Relaxed surfaces of GeCu4Pt5 (P4/m)

Miller indices refer to the conventional cell with roughly a = 6.3 Å, c = 3.5 Å. A slab's termination, or an adsorbate's site, needn't be the most stable one. Unless it was free, the lattice is the bulk crystal's, which may come from another functional.

A (121) slab (16 Cu, 4 Ge and 20 Pt atoms), relaxed in r2SCAN:
40
Lattice="7.1685 0 0 3.3932 8.7384 0 0 0 20.8741" pbc="T T F"
Cu 4.562 5.725 7.042
Cu 4.028 0.384 7.096
Ge 1.732 2.156 7.112
Cu 6.633 3.995 7.091
Cu 9.538 7.433 7.108
Pt 6.472 1.377 7.243
Pt 4.213 3.06 7.282
Pt 2.047 4.818 7.262
Pt 7.038 6.558 7.262
Pt 4.89 8.352 7.26
Pt 3.041 1.576 9.309
Pt 8.036 3.321 9.3
Pt 5.832 5.051 9.321
Pt 3.666 6.81 9.3
Pt 8.635 8.567 9.291
Cu 0.537 0.689 9.448
Cu 5.606 2.419 9.414
Ge 3.35 4.224 9.401
Cu 8.298 5.994 9.409
Cu 6.178 7.726 9.39
Cu 4.552 1.196 11.426
Cu 2.305 2.897 11.484
Cu 7.353 4.629 11.465
Ge 5.133 6.4 11.473
Cu 10.046 8.205 11.46
Pt 2.049 0.309 11.565
Pt 7.016 2.057 11.583
Pt 4.817 3.814 11.574
Pt 2.651 5.573 11.553
Pt 7.616 7.303 11.574
Pt 5.786 0.509 13.631
Pt 3.593 2.272 13.614
Pt 8.614 4.066 13.613
Pt 6.436 5.806 13.612
Pt 4.27 7.564 13.592
Cu 1.061 1.502 13.778
Cu 6.113 3.191 13.766
Cu 3.921 4.899 13.832
Cu 9.018 6.629 13.783
Ge 6.751 8.468 13.762

A (121) slab with H2O added as an adsorbate (16 Cu, 4 Ge, 2 H, 1 O and 20 Pt atoms), relaxed in r2SCAN with the first 20 atoms held:
43
Lattice="7.1685 0 0 3.3932 8.7384 0 0 0 20.8741" pbc="T T F"
Cu 4.028 0.384 5.846
Cu 6.633 3.995 5.841
Cu 4.562 5.725 5.792
Ge 1.732 2.156 5.862
Cu 9.538 7.433 5.858
Pt 6.472 1.377 5.993
Pt 4.213 3.06 6.032
Pt 2.047 4.818 6.012
Pt 7.038 6.558 6.012
Pt 4.89 8.352 6.01
Pt 8.036 3.321 8.05
Pt 8.635 8.567 8.041
Pt 3.041 1.576 8.059
Pt 5.832 5.051 8.071
Pt 3.666 6.81 8.05
Cu 6.178 7.726 8.14
Cu 0.537 0.689 8.198
Cu 5.606 2.419 8.164
Ge 3.35 4.224 8.151
Cu 8.298 5.994 8.159
Cu 4.551 1.19 10.165
Cu 2.301 2.905 10.219
Cu 7.341 4.626 10.203
Ge 5.132 6.403 10.201
Cu 10.035 8.211 10.196
Pt 4.806 3.809 10.307
Pt 2.642 5.578 10.307
Pt 7.601 7.292 10.319
Pt 2.038 0.32 10.353
Pt 7.023 2.053 10.372
Pt 3.571 2.241 12.337
Pt 8.569 4.031 12.343
Pt 4.212 7.495 12.31
Pt 5.722 0.449 12.373
Pt 6.398 5.776 12.358
Cu 6.05 3.175 12.508
Ge 6.716 8.409 12.515
Cu 1.009 1.441 12.615
Cu 3.88 4.849 12.58
Cu 8.968 6.577 12.553
O 0.95 1.47 14.773
H 7.206 1.179 14.913
H 0.951 2.417 14.966

A (121) slab with NH3 added as an adsorbate (16 Cu, 4 Ge, 3 H, 1 N and 20 Pt atoms), relaxed in r2SCAN with the first 20 atoms held:
44
Lattice="7.1685 0 0 3.3932 8.7384 0 0 0 20.8741" pbc="T T F"
Cu 4.028 0.384 5.846
Cu 6.633 3.995 5.841
Cu 4.562 5.725 5.792
Ge 1.732 2.156 5.862
Cu 9.538 7.433 5.858
Pt 6.472 1.377 5.993
Pt 4.213 3.06 6.032
Pt 2.047 4.818 6.012
Pt 7.038 6.558 6.012
Pt 4.89 8.352 6.01
Pt 8.036 3.321 8.05
Pt 8.635 8.567 8.041
Pt 3.041 1.576 8.059
Pt 5.832 5.051 8.071
Pt 3.666 6.81 8.05
Cu 6.178 7.726 8.14
Cu 0.537 0.689 8.198
Cu 5.606 2.419 8.164
Ge 3.35 4.224 8.151
Cu 8.298 5.994 8.159
Cu 4.544 1.179 10.177
Ge 5.102 6.399 10.232
Cu 10.036 8.177 10.22
Pt 2.046 0.311 10.305
Pt 6.998 2.036 10.31
Cu 2.261 2.908 10.291
Pt 4.796 3.807 10.295
Cu 7.356 4.59 10.276
Pt 2.606 5.533 10.3
Pt 7.596 7.279 10.309
Pt 5.826 0.553 12.392
Pt 3.647 2.288 12.375
Pt 6.448 5.868 12.391
Pt 4.286 7.602 12.365
Cu 1.108 1.527 12.468
Cu 6.125 3.246 12.459
Pt 8.669 4.138 12.499
Cu 9.042 6.709 12.498
Ge 6.787 8.494 12.493
Cu 3.986 4.935 12.555
N 8.55 3.933 14.661
H 7.733 3.404 14.942
H 2.215 3.456 14.985
H 8.503 4.856 15.073

A (121) slab with NH3 added as an adsorbate (16 Cu, 4 Ge, 3 H, 1 N and 20 Pt atoms), relaxed in r2SCAN with the first 20 atoms held:
44
Lattice="7.1685 0 0 3.3932 8.7384 0 0 0 20.8741" pbc="T T F"
Cu 4.028 0.384 5.846
Cu 6.633 3.995 5.841
Cu 4.562 5.725 5.792
Ge 1.732 2.156 5.862
Cu 9.538 7.433 5.858
Pt 6.472 1.377 5.993
Pt 4.213 3.06 6.032
Pt 2.047 4.818 6.012
Pt 7.038 6.558 6.012
Pt 4.89 8.352 6.01
Pt 8.036 3.321 8.05
Pt 8.635 8.567 8.041
Pt 3.041 1.576 8.059
Pt 5.832 5.051 8.071
Pt 3.666 6.81 8.05
Cu 6.178 7.726 8.14
Cu 0.537 0.689 8.198
Cu 5.606 2.419 8.164
Ge 3.35 4.224 8.151
Cu 8.298 5.994 8.159
Cu 4.557 1.188 10.161
Cu 2.303 2.909 10.21
Cu 7.337 4.627 10.198
Ge 5.13 6.404 10.196
Cu 10.036 8.213 10.193
Pt 4.806 3.807 10.304
Pt 2.642 5.579 10.307
Pt 7.602 7.289 10.313
Pt 2.037 0.326 10.366
Pt 7.032 2.052 10.395
Pt 3.566 2.235 12.328
Pt 8.562 4.034 12.33
Pt 4.204 7.489 12.309
Pt 5.71 0.438 12.372
Pt 6.389 5.774 12.356
Cu 6.031 3.179 12.513
Ge 6.72 8.39 12.499
Cu 3.874 4.843 12.581
Cu 8.962 6.572 12.556
Cu 0.967 1.461 12.678
N 1.073 1.445 14.72
H 2.034 1.415 15.042
H 0.58 0.632 15.074
H 7.806 2.28 15.094
